Relaxed structures from a DFT study of the reaction O-SiCl3* + H2O → O-SiCl2(OH)* + HCl (co-reactant's ligand exchange; following O-H* + SiCl4 → O-SiCl3* + HCl; the grafted Si is bonded to one O of the surface) on α-cristobalite SiO2(101) with 4.9 single silanols per nm²

They can include metastable forms and reference structures, such as a clean host or a free molecule. Learned potentials proposed many of the starting structures, and made any amorphous part.

A slab (Cl3H15O64Si33), relaxed in r2SCAN+rVV10 with the first 40 atoms held:
115
Lattice="12.8567 0 0 -2.0524 12.6918 0 0 0 22.5" pbc="T T F"
H 7.08 2.814 6
H 3.353 5.987 6
H -0.375 9.16 6
H 8.755 12.333 6
H 1.73 0.184 6.474
H 10.859 3.357 6.474
H 7.132 6.53 6.474
H 3.405 9.703 6.474
O 5.86 1.102 7.332
O 2.133 4.275 7.332
O 11.262 7.448 7.332
O 7.535 10.621 7.332
Si 6.589 2.542 7.355
Si 2.862 5.715 7.355
Si -0.866 8.888 7.355
Si 8.264 12.061 7.355
Si 2.254 0.295 7.843
O 9.267 0.518 7.774
Si 11.383 3.467 7.843
O 5.539 3.691 7.774
Si 7.656 6.64 7.843
O 1.812 6.864 7.774
Si 3.929 9.813 7.843
O 10.941 10.037 7.774
O 0 2.816 7.898
O 9.129 5.989 7.898
O 5.402 9.162 7.898
O 1.675 12.335 7.898
Si 5.232 0.017 8.345
O 2.383 1.84 8.29
Si 1.505 3.19 8.345
O 11.512 5.013 8.29
Si 10.634 6.363 8.345
O 7.785 8.186 8.29
Si 6.907 9.536 8.345
O 4.058 11.358 8.29
O 7.806 2.577 8.414
O 4.078 5.75 8.414
O 0.351 8.923 8.414
O 9.481 12.096 8.414
Si 10.775 11.238 8.848
Si 9.107 1.719 8.853
O 10.408 2.676 8.863
Si 5.379 4.893 8.853
O 6.681 5.848 8.863
Si 1.65 8.064 8.852
O 2.95 9.022 8.865
O -0.773 12.187 8.866
O 5.246 0.638 9.839
O 1.527 3.827 9.825
O 10.665 7.01 9.82
O 6.929 10.181 9.821
O 1.463 7.477 10.346
O 10.534 10.663 10.338
O 8.93 1.147 10.352
O 5.197 4.326 10.356
O 0.114 2.135 11.25
O 9.224 5.328 11.221
O 5.47 8.518 11.226
Si 4.612 0.414 11.305
Si 0.87 3.568 11.27
Si 9.997 6.75 11.26
Si 6.262 9.932 11.263
O 1.735 11.706 11.287
O -0.162 4.763 11.611
O 8.968 7.944 11.6
O 5.248 11.136 11.61
O 3.613 1.633 11.658
Si 9.412 1.354 11.886
Si 5.688 4.546 11.885
Si 1.938 7.677 11.881
Si 11.04 10.839 11.863
O -0.346 10.186 12.008
O 10.886 0.74 12.125
O 7.156 3.929 12.126
O 3.415 7.085 12.128
O 9.535 2.92 12.263
O 5.806 6.112 12.258
O 2.04 9.249 12.252
Si 1.175 10.602 12.317
O -1.659 12.394 12.269
O 5.771 0.399 12.427
Si 12.435 1.094 12.381
O 2.035 3.61 12.389
Si 8.705 4.298 12.368
O 11.159 6.77 12.386
Si 4.959 7.481 12.368
O 7.426 9.934 12.385
Si -0.385 5.898 12.748
Si 8.737 9.064 12.75
O 8.357 0.585 12.831
Si 3.368 2.781 12.777
O 4.639 3.777 12.846
O 0.893 6.889 12.831
O 10.015 10.054 12.836
Si 5.059 12.245 12.784
O -0.198 1.769 13.846
O 8.927 4.997 13.825
O 5.158 8.179 13.828
O 1.317 11.251 13.805
H 0.699 1.717 14.204
O 2.995 2.14 14.221
H 9.825 4.941 14.18
O -0.742 5.195 14.173
H 6.06 8.174 14.178
O 8.39 8.342 14.166
O 4.883 11.535 14.224
H 8.738 7.455 14.31
H 4.851 10.573 14.258
H -0.335 4.344 14.366
H 3.613 1.557 14.675
Si 1.271 10.902 15.368
Cl 2.37 9.255 15.77
Cl -0.65 10.606 15.931
Cl 2.038 12.489 16.381

A slab (Cl3H15O64Si33), relaxed in r2SCAN+rVV10 with the first 40 atoms held:
115
Lattice="12.8567 0 0 -2.0524 12.6918 0 0 0 22.5" pbc="T T F"
H 7.08 2.814 6
H 3.353 5.987 6
H -0.375 9.16 6
H 8.755 12.333 6
H 1.73 0.184 6.474
H 10.859 3.357 6.474
H 7.132 6.53 6.474
H 3.405 9.703 6.474
O 5.86 1.102 7.332
O 2.133 4.275 7.332
O 11.262 7.448 7.332
O 7.535 10.621 7.332
Si 6.589 2.542 7.355
Si 2.862 5.715 7.355
Si -0.866 8.888 7.355
Si 8.264 12.061 7.355
Si 2.254 0.295 7.843
O 9.267 0.518 7.774
Si 11.383 3.467 7.843
O 5.539 3.691 7.774
Si 7.656 6.64 7.843
O 1.812 6.864 7.774
Si 3.929 9.813 7.843
O 10.941 10.037 7.774
O 0 2.816 7.898
O 9.129 5.989 7.898
O 5.402 9.162 7.898
O 1.675 12.335 7.898
Si 5.232 0.017 8.345
O 2.383 1.84 8.29
Si 1.505 3.19 8.345
O 11.512 5.013 8.29
Si 10.634 6.363 8.345
O 7.785 8.186 8.29
Si 6.907 9.536 8.345
O 4.058 11.358 8.29
O 7.806 2.577 8.414
O 4.078 5.75 8.414
O 0.351 8.923 8.414
O 9.481 12.096 8.414
Si 9.108 1.722 8.849
O 10.409 2.677 8.863
Si 5.377 4.891 8.854
O 6.679 5.847 8.863
Si 1.649 8.066 8.857
O 2.953 9.02 8.864
Si 10.777 11.238 8.851
O -0.773 12.189 8.865
O 5.256 0.64 9.832
O 1.534 3.833 9.822
O 10.668 7.011 9.819
O 6.915 10.159 9.834
O 5.189 4.305 10.349
O 10.543 10.672 10.344
O 8.934 1.158 10.353
O 1.45 7.517 10.365
O 0.107 2.147 11.233
O 9.176 5.36 11.207
Si 4.587 0.399 11.275
Si 0.869 3.577 11.264
Si 9.98 6.766 11.251
O 5.454 8.534 11.301
Si 6.262 9.935 11.291
O 1.739 11.68 11.264
O 3.574 1.613 11.599
O -0.165 4.77 11.597
O 8.972 7.98 11.577
O 5.271 11.172 11.615
Si 9.421 1.396 11.88
Si 5.66 4.523 11.885
Si 1.916 7.695 11.908
Si 11.047 10.856 11.871
O -0.339 10.217 12.034
O 10.882 0.773 12.144
O 7.137 3.92 12.133
O 3.386 7.081 12.132
O 9.537 2.963 12.247
O 5.767 6.09 12.245
O 2.02 9.253 12.34
O -1.668 12.416 12.271
O 5.75 0.423 12.402
Si 12.437 1.119 12.379
O 2.028 3.605 12.391
Si 8.678 4.326 12.358
O 11.133 6.759 12.385
Si 4.928 7.461 12.408
O 7.43 9.95 12.409
Si 1.182 10.631 12.37
Si 3.345 2.734 12.748
Si -0.406 5.892 12.744
Si 5.056 12.312 12.736
O 8.354 0.637 12.831
O 4.617 3.728 12.836
O 0.863 6.89 12.839
Si 8.747 9.075 12.754
O 10.015 10.077 12.842
O -0.183 1.813 13.836
O 8.905 5.031 13.812
O 1.329 11.388 13.807
O 5.092 8.073 13.898
H 0.724 1.779 14.171
O 2.997 1.996 14.158
H 9.807 4.981 14.16
O -0.762 5.163 14.156
H 8.706 7.391 14.23
H 5.985 8.2 14.24
O 8.439 8.316 14.157
O 4.86 11.587 14.169
H 3.343 1.104 14.283
H -0.407 4.279 14.302
H 1.722 10.902 14.541
Si 4.91 11.309 15.733
Cl 6.579 10.28 16.216
Cl 3.278 10.198 16.252
Cl 6.906 0.363 16.755

A slab (Cl3H15O64Si33), relaxed in r2SCAN+rVV10 with the first 40 atoms held:
115
Lattice="12.8567 0 0 -2.0524 12.6918 0 0 0 22.5" pbc="T T F"
H 7.08 2.814 6
H 3.353 5.987 6
H -0.375 9.16 6
H 8.755 12.333 6
H 1.73 0.184 6.474
H 10.859 3.357 6.474
H 7.132 6.53 6.474
H 3.405 9.703 6.474
O 5.86 1.102 7.332
O 2.133 4.275 7.332
O 11.262 7.448 7.332
O 7.535 10.621 7.332
Si 6.589 2.542 7.355
Si 2.862 5.715 7.355
Si -0.866 8.888 7.355
Si 8.264 12.061 7.355
Si 2.254 0.294 7.843
O 9.266 0.518 7.774
Si 11.383 3.467 7.843
O 5.539 3.691 7.774
Si 7.656 6.64 7.843
O 1.812 6.864 7.774
Si 3.929 9.813 7.843
O 10.942 10.037 7.774
O 0 2.816 7.898
O 9.129 5.989 7.898
O 5.402 9.162 7.898
O 1.675 12.335 7.898
Si 5.232 0.017 8.345
O 2.383 1.84 8.29
Si 1.505 3.19 8.345
O 11.512 5.013 8.29
Si 10.634 6.363 8.345
O 7.785 8.186 8.29
Si 6.907 9.536 8.345
O 4.058 11.358 8.29
O 7.806 2.577 8.414
O 4.078 5.75 8.414
O 0.351 8.923 8.414
O 9.48 12.096 8.414
Si 10.775 11.238 8.849
Si 9.107 1.719 8.854
O 10.408 2.676 8.863
Si 5.379 4.893 8.854
O 6.68 5.849 8.863
Si 1.651 8.064 8.851
O 2.951 9.023 8.865
O -0.773 12.187 8.866
O 5.247 0.639 9.838
O 1.523 3.828 9.825
O 10.665 7.01 9.82
O 6.928 10.184 9.82
O 1.466 7.48 10.347
O 10.535 10.661 10.337
O 8.931 1.145 10.352
O 5.195 4.327 10.356
O 9.224 5.33 11.224
O 5.474 8.518 11.226
Si 4.61 0.417 11.303
O 0.11 2.141 11.259
Si 0.868 3.572 11.272
Si 9.996 6.753 11.26
Si 6.262 9.934 11.262
O 1.731 11.71 11.284
O -0.159 4.771 11.616
O 8.967 7.947 11.6
O 5.246 11.137 11.609
O 3.611 1.637 11.652
Si 9.413 1.354 11.886
Si 5.688 4.545 11.886
Si 1.942 7.683 11.881
Si 11.04 10.838 11.862
O -0.345 10.187 12.01
O 10.885 0.739 12.13
O 7.157 3.928 12.125
O 3.418 7.091 12.133
O 2.044 9.256 12.249
O 9.536 2.92 12.26
O 5.805 6.111 12.259
Si 1.175 10.607 12.317
O -1.658 12.394 12.262
O 5.769 0.401 12.426
Si 12.435 1.094 12.386
O 2.038 3.616 12.387
Si 8.705 4.297 12.368
O 11.158 6.775 12.386
Si 4.963 7.483 12.37
O 7.428 9.942 12.382
Si 8.735 9.068 12.749
O 8.355 0.585 12.829
Si 3.367 2.782 12.775
O 4.641 3.774 12.848
Si -0.384 5.908 12.75
O 0.894 6.898 12.83
O 10.015 10.054 12.836
Si 5.057 12.246 12.782
O 8.926 4.993 13.826
O 5.171 8.18 13.828
O 1.32 11.257 13.804
O -0.194 1.755 13.855
H 0.707 1.714 14.203
O 2.99 2.138 14.217
H 9.824 4.937 14.181
O -0.743 5.216 14.179
H 6.076 8.178 14.171
O 8.377 8.347 14.163
O 4.877 11.538 14.223
H 8.738 7.468 14.321
H 4.86 10.576 14.262
H -0.299 4.394 14.408
H 3.606 1.553 14.672
Si 1.296 10.913 15.368
Cl 2.433 9.292 15.768
Cl -0.612 10.577 15.952
Cl 2.035 12.52 16.372

A slab (Cl3H17O65Si33), relaxed in r2SCAN+rVV10 with the first 40 atoms held:
118
Lattice="12.8567 0 0 -2.0524 12.6918 0 0 0 25" pbc="T T F"
H 7.08 2.814 6
H 3.353 5.987 6
H -0.375 9.16 6
H 8.755 12.333 6
H 1.73 0.184 6.474
H 10.859 3.357 6.474
H 7.132 6.53 6.474
H 3.405 9.703 6.474
O 5.86 1.102 7.332
O 2.133 4.275 7.332
O 11.262 7.448 7.332
O 7.535 10.621 7.332
Si 6.589 2.542 7.355
Si 2.862 5.715 7.355
Si -0.866 8.888 7.355
Si 8.264 12.061 7.355
Si 2.254 0.294 7.843
O 9.266 0.518 7.774
Si 11.383 3.467 7.843
O 5.539 3.691 7.774
Si 7.656 6.64 7.843
O 1.812 6.864 7.774
Si 3.929 9.813 7.843
O 10.942 10.037 7.774
O 0 2.816 7.898
O 9.129 5.989 7.898
O 5.402 9.162 7.898
O 1.675 12.335 7.898
Si 5.232 0.017 8.345
O 2.383 1.84 8.29
Si 1.505 3.19 8.345
O 11.512 5.013 8.29
Si 10.634 6.363 8.345
O 7.785 8.186 8.29
Si 6.907 9.536 8.345
O 4.058 11.358 8.29
O 7.806 2.577 8.414
O 4.078 5.75 8.414
O 0.351 8.923 8.414
O 9.48 12.096 8.414
Si 9.1 1.717 8.848
Si 5.382 4.895 8.849
O 10.409 2.667 8.866
O 6.681 5.852 8.863
Si 1.651 8.065 8.852
O 2.951 9.024 8.864
Si 10.774 11.237 8.852
O -0.774 12.189 8.866
O 5.254 0.644 9.837
O 10.685 7.017 9.816
O 6.948 10.191 9.815
O 1.507 3.78 9.85
O 8.842 1.139 10.328
O 10.549 10.658 10.342
O 5.223 4.325 10.353
O 1.482 7.481 10.35
O 9.34 5.271 11.215
O 5.51 8.5 11.196
Si 4.647 0.409 11.311
Si 0.915 3.568 11.337
Si 10.049 6.724 11.264
Si 6.294 9.916 11.256
O 1.755 11.713 11.285
O 0.172 2.141 11.447
O 8.976 7.878 11.615
O 5.266 11.102 11.62
O 3.659 1.628 11.698
O -0.093 4.78 11.684
Si 9.424 1.287 11.83
O 10.885 0.612 11.878
Si 5.773 4.55 11.861
Si 1.985 7.691 11.876
Si 11.057 10.818 11.869
O -0.317 10.18 11.999
O 7.24 3.927 12.079
O 3.461 7.085 12.11
O 9.595 2.843 12.239
O 5.871 6.114 12.241
O 2.091 9.266 12.238
Si 8.799 4.239 12.348
Si 5.007 7.473 12.347
Si 1.2 10.602 12.31
O -1.667 12.362 12.312
O 5.813 0.384 12.426
Si 12.353 1.024 12.421
O 2.135 3.651 12.406
O 11.211 6.783 12.386
O 7.46 9.904 12.375
Si 8.76 9.019 12.746
O 8.404 0.533 12.83
Si 3.462 2.814 12.775
O 4.748 3.78 12.843
Si -0.33 5.938 12.799
O 10.051 9.99 12.829
Si 5.09 12.215 12.788
O 0.952 6.927 12.851
O 9.017 4.92 13.813
O 5.213 8.174 13.806
O 1.339 11.253 13.8
O 12.193 1.526 13.934
H 6.119 8.166 14.147
H 9.916 4.87 14.168
O -0.683 5.305 14.245
O 8.391 8.312 14.167
O 4.887 11.508 14.228
O 3.15 2.237 14.273
H 8.753 7.433 14.325
H 4.908 10.545 14.261
H -0.064 2.134 14.402
H 3.731 1.586 14.683
H -0.06 4.678 14.654
H 1.782 2.976 15.086
O 0.89 3.288 15.346
Si 1.346 10.953 15.369
Cl 2.439 9.308 15.794
Cl -0.55 10.716 16.028
H 0.809 3.126 16.29
Cl 2.174 12.563 16.311

A slab (Cl3H17O65Si33), relaxed in r2SCAN+rVV10 with the first 40 atoms held:
118
Lattice="12.8567 0 0 -2.0524 12.6918 0 0 0 25" pbc="T T F"
H 7.08 2.814 6
H 3.353 5.987 6
H -0.375 9.16 6
H 8.755 12.333 6
H 1.73 0.184 6.474
H 10.859 3.357 6.474
H 7.132 6.53 6.474
H 3.405 9.703 6.474
O 5.86 1.102 7.332
O 2.133 4.275 7.332
O 11.262 7.448 7.332
O 7.535 10.621 7.332
Si 6.589 2.542 7.355
Si 2.862 5.715 7.355
Si -0.866 8.888 7.355
Si 8.264 12.061 7.355
Si 2.254 0.294 7.843
O 9.266 0.518 7.774
Si 11.383 3.467 7.843
O 5.539 3.691 7.774
Si 7.656 6.64 7.843
O 1.812 6.864 7.774
Si 3.929 9.813 7.843
O 10.942 10.037 7.774
O 0 2.816 7.898
O 9.129 5.989 7.898
O 5.402 9.162 7.898
O 1.675 12.335 7.898
Si 5.232 0.017 8.345
O 2.383 1.84 8.29
Si 1.505 3.19 8.345
O 11.512 5.013 8.29
Si 10.634 6.363 8.345
O 7.785 8.186 8.29
Si 6.907 9.536 8.345
O 4.058 11.358 8.29
O 7.806 2.577 8.414
O 4.078 5.75 8.414
O 0.351 8.923 8.414
O 9.48 12.096 8.414
Si 9.102 1.719 8.846
Si 10.775 11.236 8.846
O 10.411 2.667 8.867
Si 5.383 4.894 8.853
O 6.681 5.853 8.862
Si 1.651 8.064 8.854
O 2.951 9.023 8.863
O -0.777 12.191 8.868
O 5.254 0.65 9.835
O 10.681 7.035 9.806
O 6.953 10.193 9.814
O 1.483 3.772 9.853
O 8.862 1.141 10.331
O 10.545 10.637 10.327
O 5.239 4.328 10.359
O 1.48 7.484 10.353
O 9.381 5.274 11.219
O 5.522 8.5 11.199
Si 4.648 0.42 11.312
Si 10.062 6.741 11.26
Si 6.302 9.917 11.258
O 1.756 11.722 11.279
Si 0.932 3.608 11.362
O 0.167 2.187 11.526
O 8.97 7.878 11.614
O 5.276 11.105 11.62
O 3.664 1.635 11.708
O -0.074 4.817 11.708
Si 9.428 1.299 11.835
Si 11.074 10.785 11.844
O 10.896 0.622 11.915
Si 5.792 4.551 11.869
Si 1.994 7.698 11.876
O -0.3 10.158 11.972
O 7.27 3.947 12.081
O 3.468 7.083 12.094
O 5.879 6.117 12.249
O 2.119 9.276 12.224
O 9.614 2.848 12.251
Si 5.01 7.472 12.348
Si 1.213 10.601 12.297
O -1.647 12.339 12.27
O 5.823 0.384 12.419
Si 12.388 0.998 12.402
O 2.182 3.692 12.382
Si 8.828 4.256 12.359
O 11.233 6.842 12.361
O 7.472 9.914 12.374
Si 8.765 9.019 12.745
O 8.415 0.536 12.833
Si 3.477 2.823 12.796
Si -0.331 5.979 12.823
O 10.062 9.988 12.822
Si 5.097 12.217 12.787
O 4.784 3.766 12.853
O 0.963 6.958 12.869
O 9.059 4.936 13.819
O 5.198 8.182 13.804
O 1.323 11.251 13.788
O 12.389 1.478 13.967
H 9.972 4.943 14.148
H 6.094 8.161 14.169
O 8.406 8.335 14.177
O 4.915 11.513 14.231
O 3.135 2.266 14.282
O -0.735 5.376 14.256
H 4.871 10.551 14.259
H 8.803 7.479 14.372
H 12.153 0.805 14.612
H 3.723 1.645 14.723
H -0.112 4.755 14.725
H 0.347 2.777 14.921
H 1.686 3.418 15.232
O 0.74 3.536 15.386
Si 1.235 10.948 15.356
Cl 2.239 9.258 15.818
Cl -0.712 10.761 15.893
Cl 2.056 12.516 16.354

A slab (Cl3H17O65Si33), relaxed in r2SCAN+rVV10 with the first 40 atoms held:
118
Lattice="12.8567 0 0 -2.0524 12.6918 0 0 0 25" pbc="T T F"
H 7.08 2.814 6
H 3.353 5.987 6
H -0.375 9.16 6
H 8.755 12.333 6
H 1.73 0.184 6.474
H 10.859 3.357 6.474
H 7.132 6.53 6.474
H 3.405 9.703 6.474
O 5.86 1.102 7.332
O 2.133 4.275 7.332
O 11.262 7.448 7.332
O 7.535 10.621 7.332
Si 6.589 2.542 7.355
Si 2.862 5.715 7.355
Si -0.866 8.888 7.355
Si 8.264 12.061 7.355
Si 2.254 0.294 7.843
O 9.266 0.518 7.774
Si 11.383 3.467 7.843
O 5.539 3.691 7.774
Si 7.656 6.64 7.843
O 1.812 6.864 7.774
Si 3.929 9.813 7.843
O 10.942 10.037 7.774
O 0 2.816 7.898
O 9.129 5.989 7.898
O 5.402 9.162 7.898
O 1.675 12.335 7.898
Si 5.232 0.017 8.345
O 2.383 1.84 8.29
Si 1.505 3.19 8.345
O 11.512 5.013 8.29
Si 10.634 6.363 8.345
O 7.785 8.186 8.29
Si 6.907 9.536 8.345
O 4.058 11.358 8.29
O 7.806 2.577 8.414
O 4.078 5.75 8.414
O 0.351 8.923 8.414
O 9.48 12.096 8.414
Si 9.107 1.721 8.847
Si 5.379 4.89 8.846
Si 10.774 11.238 8.849
O 10.408 2.677 8.861
O 6.677 5.851 8.863
Si 1.652 8.064 8.856
O 2.952 9.023 8.865
O -0.773 12.185 8.867
O 5.246 0.615 9.847
O 1.549 3.831 9.825
O 10.682 7.019 9.815
O 6.892 10.185 9.826
O 8.922 1.148 10.339
O 5.204 4.271 10.326
O 10.52 10.663 10.336
O 1.483 7.491 10.361
O 0.145 2.123 11.221
O 9.214 5.355 11.198
Si 4.632 0.407 11.325
Si 0.899 3.555 11.271
Si 10.013 6.761 11.253
O 5.457 8.57 11.302
Si 6.261 9.981 11.297
O 1.773 11.689 11.36
O 3.62 1.626 11.65
O -0.143 4.741 11.613
O 8.997 7.964 11.594
O 5.278 11.192 11.693
Si 5.717 4.511 11.842
Si 9.444 1.383 11.853
Si 1.948 7.672 11.903
Si 11.049 10.834 11.853
O -0.34 10.17 11.968
O 10.906 0.732 12.054
O 7.187 3.9 12.095
O 5.838 6.093 12.135
O 9.607 2.955 12.199
O 3.428 7.078 12.159
Si 12.447 1.088 12.345
Si 8.729 4.3 12.334
O 2.036 9.234 12.313
O -1.641 12.389 12.257
O 5.789 0.439 12.446
O 2.054 3.585 12.403
O 11.173 6.751 12.381
Si 4.985 7.439 12.357
O 7.462 9.963 12.378
Si 1.165 10.585 12.361
Si -0.374 5.874 12.748
Si 8.754 9.077 12.745
O 8.391 0.679 12.832
Si 3.401 2.771 12.776
O 4.668 3.776 12.827
O 0.905 6.86 12.835
O 10.042 10.052 12.85
Si 5.099 12.332 12.852
O -0.227 1.793 13.803
O 8.939 4.986 13.8
O 5.244 7.966 13.884
O 1.196 11.221 13.861
H 6.171 8.113 14.132
O 8.368 8.334 14.145
O 3.101 2.127 14.238
H 9.836 4.929 14.158
O -0.731 5.162 14.169
H 0.581 1.578 14.284
H -0.369 4.282 14.319
H 8.74 7.458 14.297
O 5.04 11.764 14.34
H 4.445 11.039 14.637
H 3.807 1.655 14.687
H 4.141 8.967 14.816
O 3.615 9.693 15.205
Si 0.67 11.042 15.362
Cl -1.158 11.906 15.569
Cl 0.472 9.096 15.874
H 3.688 9.593 16.158
Cl 1.942 12.024 16.605

A slab (Cl3H17O65Si33), relaxed in r2SCAN+rVV10 with the first 40 atoms held:
118
Lattice="12.8567 0 0 -2.0524 12.6918 0 0 0 25" pbc="T T F"
H 7.08 2.814 6
H 3.353 5.987 6
H -0.375 9.16 6
H 8.755 12.333 6
H 1.73 0.184 6.474
H 10.859 3.357 6.474
H 7.132 6.53 6.474
H 3.405 9.703 6.474
O 5.86 1.102 7.332
O 2.133 4.275 7.332
O 11.262 7.448 7.332
O 7.535 10.621 7.332
Si 6.589 2.542 7.355
Si 2.862 5.715 7.355
Si -0.866 8.888 7.355
Si 8.264 12.061 7.355
Si 2.254 0.294 7.843
O 9.266 0.518 7.774
Si 11.383 3.467 7.843
O 5.539 3.691 7.774
Si 7.656 6.64 7.843
O 1.812 6.864 7.774
Si 3.929 9.813 7.843
O 10.942 10.037 7.774
O 0 2.816 7.898
O 9.129 5.989 7.898
O 5.402 9.162 7.898
O 1.675 12.335 7.898
Si 5.232 0.017 8.345
O 2.383 1.84 8.29
Si 1.505 3.19 8.345
O 11.512 5.013 8.29
Si 10.634 6.363 8.345
O 7.785 8.186 8.29
Si 6.907 9.536 8.345
O 4.058 11.358 8.29
O 7.806 2.577 8.414
O 4.078 5.75 8.414
O 0.351 8.923 8.414
O 9.48 12.096 8.414
Si 9.1 1.717 8.848
Si 5.382 4.894 8.849
O 10.409 2.667 8.866
O 6.681 5.852 8.864
Si 1.651 8.065 8.851
O 2.951 9.024 8.864
Si 10.775 11.237 8.852
O -0.774 12.189 8.866
O 5.255 0.646 9.836
O 10.684 7.016 9.817
O 6.946 10.193 9.815
O 1.508 3.78 9.85
O 8.843 1.136 10.327
O 1.483 7.479 10.349
O 10.549 10.659 10.341
O 5.222 4.324 10.352
O 9.343 5.272 11.222
O 5.518 8.497 11.198
Si 4.652 0.41 11.311
Si 0.919 3.569 11.337
Si 10.053 6.725 11.269
Si 6.297 9.916 11.259
O 1.764 11.712 11.288
O 0.178 2.142 11.45
O 8.982 7.879 11.624
O 5.266 11.097 11.629
O 3.66 1.626 11.699
O -0.088 4.78 11.685
Si 9.43 1.285 11.827
O 10.892 0.61 11.872
Si 5.777 4.546 11.859
Si 1.991 7.688 11.873
Si 11.063 10.819 11.867
O -0.311 10.179 11.991
O 7.244 3.92 12.072
O 3.467 7.082 12.104
O 9.602 2.84 12.233
O 5.877 6.11 12.239
O 2.098 9.263 12.234
Si 8.801 4.234 12.348
Si 5.013 7.468 12.347
Si 1.206 10.599 12.307
O -1.658 12.362 12.31
O 5.821 0.39 12.423
Si 12.358 1.023 12.419
O 2.141 3.653 12.404
O 11.217 6.784 12.387
O 7.467 9.909 12.373
Si 8.766 9.026 12.75
O 8.414 0.529 12.828
Si 3.466 2.813 12.775
O 4.753 3.776 12.844
Si -0.324 5.937 12.8
O 10.059 9.993 12.829
Si 5.095 12.218 12.79
O 0.958 6.926 12.851
O 9.013 4.904 13.818
O 5.216 8.165 13.807
O 1.341 11.241 13.801
O 12.195 1.52 13.934
H 6.122 8.161 14.148
H 9.91 4.852 14.176
O -0.673 5.306 14.247
O 8.393 8.334 14.177
O 4.888 11.523 14.236
O 3.152 2.237 14.273
H 4.895 10.561 14.278
H -0.064 2.127 14.404
H 8.789 7.477 14.368
H 3.721 1.57 14.675
H -0.049 4.676 14.653
H 1.786 2.975 15.086
O 0.894 3.288 15.346
Si 1.319 10.9 15.363
Cl 2.481 9.299 15.776
Cl -0.58 10.543 15.961
H 0.819 3.142 16.293
Cl 2.04 12.524 16.363

A slab (Cl2H16O65Si33), relaxed in r2SCAN+rVV10 with the first 40 atoms held:
116
Lattice="12.8567 0 0 -2.0524 12.6918 0 0 0 25" pbc="T T F"
H 7.08 2.814 6
H 3.353 5.987 6
H -0.375 9.16 6
H 8.755 12.333 6
H 1.73 0.184 6.474
H 10.859 3.357 6.474
H 7.132 6.53 6.474
H 3.405 9.703 6.474
O 5.86 1.102 7.332
O 2.133 4.275 7.332
O 11.262 7.448 7.332
O 7.535 10.621 7.332
Si 6.589 2.542 7.355
Si 2.862 5.715 7.355
Si -0.866 8.888 7.355
Si 8.264 12.061 7.355
Si 2.254 0.294 7.843
O 9.266 0.518 7.774
Si 11.383 3.467 7.843
O 5.539 3.691 7.774
Si 7.656 6.64 7.843
O 1.812 6.864 7.774
Si 3.929 9.813 7.843
O 10.942 10.037 7.774
O 0 2.816 7.898
O 9.129 5.989 7.898
O 5.402 9.162 7.898
O 1.675 12.335 7.898
Si 5.232 0.017 8.345
O 2.383 1.84 8.29
Si 1.505 3.19 8.345
O 11.512 5.013 8.29
Si 10.634 6.363 8.345
O 7.785 8.186 8.29
Si 6.907 9.536 8.345
O 4.058 11.358 8.29
O 7.806 2.577 8.414
O 4.078 5.75 8.414
O 0.351 8.923 8.414
O 9.48 12.096 8.414
Si 10.773 11.237 8.848
Si 9.108 1.72 8.851
O 10.409 2.676 8.863
Si 5.379 4.893 8.853
O 6.68 5.849 8.863
Si 1.65 8.064 8.854
O 2.952 9.023 8.865
O -0.773 12.184 8.868
O 5.24 0.635 9.838
O 1.538 3.818 9.83
O 10.676 7.011 9.818
O 6.923 10.183 9.824
O 10.502 10.661 10.33
O 8.936 1.145 10.352
O 5.202 4.324 10.354
O 1.468 7.488 10.354
O 9.253 5.303 11.205
O 5.502 8.494 11.232
Si 4.616 0.401 11.307
O 0.162 2.101 11.257
Si 0.902 3.542 11.283
Si 10.018 6.729 11.258
Si 6.288 9.908 11.276
O 1.784 11.671 11.314
O -0.145 4.724 11.627
O 8.979 7.911 11.608
O 3.609 1.604 11.675
O 5.266 11.097 11.668
Si 11.054 10.805 11.841
Si 9.452 1.348 11.875
Si 5.705 4.527 11.882
Si 1.951 7.666 11.891
O -0.332 10.145 11.905
O 10.92 0.724 12.098
O 7.18 3.912 12.103
O 3.433 7.075 12.113
O 9.564 2.908 12.269
O 5.821 6.091 12.271
O 2.046 9.229 12.3
Si 1.162 10.574 12.324
O -1.634 12.353 12.271
O 5.809 0.424 12.401
Si 12.472 1.06 12.381
O 2.065 3.59 12.403
Si 8.726 4.284 12.356
O 11.181 6.744 12.38
Si 4.975 7.46 12.373
O 7.463 9.92 12.385
O 8.405 0.567 12.827
Si 3.392 2.755 12.804
O 4.671 3.744 12.842
Si -0.366 5.869 12.753
O 0.915 6.852 12.829
Si 8.764 9.034 12.756
O 10.052 10.012 12.833
Si 5.084 12.268 12.766
O 8.939 4.995 13.809
O 5.172 8.164 13.83
O 1.155 11.214 13.803
O -0.178 1.724 13.852
H 9.834 4.936 14.171
O -0.734 5.179 14.181
H 6.066 8.126 14.195
O 8.408 8.317 14.172
H 0.693 1.617 14.256
O 3.064 2.123 14.254
H 8.738 7.421 14.308
O 4.825 11.643 14.254
H -0.315 4.339 14.392
H 4.911 10.69 14.374
H 3.72 1.567 14.709
H 3.447 12.519 15.17
Si 1.517 11.495 15.337
O 4.597 0.052 15.471
Cl 2.325 9.812 16.137
Cl -0.177 12.021 16.308
